Relaxed crystal structures

Tl6MgCl8 (Fm-3m), relaxed in HSEsol:
{"group": "Fm-3m", "cell": {"a": 12.541}, "sites": [["Tl", "24d", 0, 0.25, 0.25], ["Mg", "4a", 0, 0, 0], ["Cl", "8c", 0.25, 0.25, 0.25], ["Cl", "24e", 0.2022, 0, 0]]}

Tl24Mg3CdCl32 (Pm-3m), relaxed in HSEsol:
{"group": "Pm-3m", "cell": {"a": 12.549}, "sites": [["Tl", "12i", 0, 0.2511, 0.2511], ["Tl", "12j", 0.5, 0.25, 0.25], ["Mg", "3c", 0, 0.5, 0.5], ["Cd", "1a", 0, 0, 0], ["Cl", "6e", 0.2107, 0, 0], ["Cl", "6f", 0.2022, 0.5, 0.5], ["Cl", "8g", 0.2501, 0.2501, 0.2501], ["Cl", "12h", 0.2982, 0.5, 0]]}

Tl24PbMg3Cl32 (Pm-3m), relaxed in HSEsol:
{"group": "Pm-3m", "cell": {"a": 12.588}, "sites": [["Tl", "12i", 0, 0.2533, 0.2533], ["Tl", "12j", 0.5, 0.2501, 0.2501], ["Pb", "1a", 0, 0, 0], ["Mg", "3c", 0, 0.5, 0.5], ["Cl", "6e", 0.2294, 0, 0], ["Cl", "6f", 0.202, 0.5, 0.5], ["Cl", "8g", 0.2506, 0.2506, 0.2506], ["Cl", "12h", 0.2993, 0.5, 0]]}

Tl23AgMg4Cl32 (Cmmm), relaxed in HSEsol:
{"group": "Cmmm", "cell": {"a": 17.648, "b": 17.694, "c": 12.478}, "sites": [["Tl", "2a", 0, 0, 0], ["Tl", "2b", 0.5, 0, 0], ["Tl", "2c", 0.5, 0, 0.5], ["Tl", "4e", 0.25, 0.25, 0], ["Tl", "4f", 0.25, 0.25, 0.5], ["Tl", "16r", 0.1239, 0.1244, 0.2563], ["Tl", "16r", 0.1253, 0.3749, 0.2496], ["Ag", "2d", 0, 0, 0.5], ["Mg", "4h", 0.2469, 0, 0.5], ["Mg", "4i", 0, 0.2488, 0], ["Cl", "4k", 0, 0, 0.2978], ["Cl", "4l", 0, 0.5, 0.25], ["Cl", "8m", 0.25, 0.25, 0.2508], ["Cl", "8n", 0, 0.2508, 0.2028], ["Cl", "8o", 0.2481, 0, 0.2973], ["Cl", "8p", 0.1004, 0.1464, 0], ["Cl", "8p", 0.1013, 0.3505, 0], ["Cl", "8q", 0.1445, 0.1002, 0.5], ["Cl", "8q", 0.1507, 0.3993, 0.5]]}

Tl23Mg4AuCl32 (Cmmm), relaxed in HSEsol:
{"group": "Cmmm", "cell": {"a": 17.56, "b": 17.967, "c": 12.452}, "sites": [["Tl", "2a", 0, 0, 0], ["Tl", "2b", 0.5, 0, 0], ["Tl", "2c", 0.5, 0, 0.5], ["Tl", "4e", 0.25, 0.25, 0], ["Tl", "4f", 0.25, 0.25, 0.5], ["Tl", "16r", 0.123, 0.1279, 0.2592], ["Tl", "16r", 0.1271, 0.3776, 0.2502], ["Mg", "4g", 0.2456, 0, 0], ["Mg", "4j", 0, 0.2553, 0.5], ["Au", "2d", 0, 0, 0.5], ["Cl", "4k", 0, 0, 0.3151], ["Cl", "4l", 0, 0.5, 0.2492], ["Cl", "8m", 0.25, 0.25, 0.2495], ["Cl", "8n", 0, 0.2545, 0.2955], ["Cl", "8o", 0.2455, 0, 0.2035], ["Cl", "8p", 0.1441, 0.1005, 0], ["Cl", "8p", 0.1519, 0.4004, 0], ["Cl", "8q", 0.1019, 0.1576, 0.5], ["Cl", "8q", 0.102, 0.3549, 0.5]]}

Tl23CuMg4Cl32 (Cmmm), relaxed in HSEsol:
{"group": "Cmmm", "cell": {"a": 17.564, "b": 17.822, "c": 12.473}, "sites": [["Tl", "2a", 0, 0, 0], ["Tl", "2b", 0.5, 0, 0], ["Tl", "2c", 0.5, 0, 0.5], ["Tl", "4e", 0.25, 0.25, 0], ["Tl", "4f", 0.25, 0.25, 0.5], ["Tl", "16r", 0.1225, 0.1257, 0.2597], ["Tl", "16r", 0.1266, 0.3766, 0.2498], ["Cu", "2d", 0, 0, 0.5], ["Mg", "4g", 0.2464, 0, 0], ["Mg", "4j", 0, 0.2522, 0.5], ["Cl", "4k", 0, 0, 0.3272], ["Cl", "4l", 0, 0.5, 0.2494], ["Cl", "8m", 0.25, 0.25, 0.2501], ["Cl", "8n", 0, 0.2521, 0.2965], ["Cl", "8o", 0.2471, 0, 0.2032], ["Cl", "8p", 0.1444, 0.1005, 0], ["Cl", "8p", 0.1511, 0.3998, 0], ["Cl", "8q", 0.1014, 0.1525, 0.5], ["Cl", "8q", 0.1017, 0.353, 0.5]]}

Tl24Mg3SnCl32 (Pm-3m), relaxed in HSEsol:
{"group": "Pm-3m", "cell": {"a": 12.583}, "sites": [["Tl", "12i", 0, 0.253, 0.253], ["Tl", "12j", 0.5, 0.25, 0.25], ["Mg", "3c", 0, 0.5, 0.5], ["Sn", "1a", 0, 0, 0], ["Cl", "6e", 0.2263, 0, 0], ["Cl", "6f", 0.202, 0.5, 0.5], ["Cl", "8g", 0.2506, 0.2506, 0.2506], ["Cl", "12h", 0.2992, 0.5, 0]]}

Tl24Mg3ZnCl32 (Pm-3m), relaxed in HSEsol:
{"group": "Pm-3m", "cell": {"a": 12.531}, "sites": [["Tl", "12i", 0, 0.2495, 0.2495], ["Tl", "12j", 0.5, 0.25, 0.25], ["Mg", "3c", 0, 0.5, 0.5], ["Zn", "1a", 0, 0, 0], ["Cl", "6e", 0.1984, 0, 0], ["Cl", "6f", 0.2022, 0.5, 0.5], ["Cl", "8g", 0.2499, 0.2499, 0.2499], ["Cl", "12h", 0.2977, 0.5, 0]]}

Tl24Mg3BeCl32 (Pm-3m), relaxed in HSEsol:
{"group": "Pm-3m", "cell": {"a": 12.504}, "sites": [["Tl", "12i", 0, 0.2475, 0.2475], ["Tl", "12j", 0.5, 0.2499, 0.2499], ["Mg", "3c", 0, 0.5, 0.5], ["Be", "1a", 0, 0, 0], ["Cl", "6e", 0.1857, 0, 0], ["Cl", "6f", 0.2023, 0.5, 0.5], ["Cl", "8g", 0.2496, 0.2496, 0.2496], ["Cl", "12h", 0.297, 0.5, 0]]}
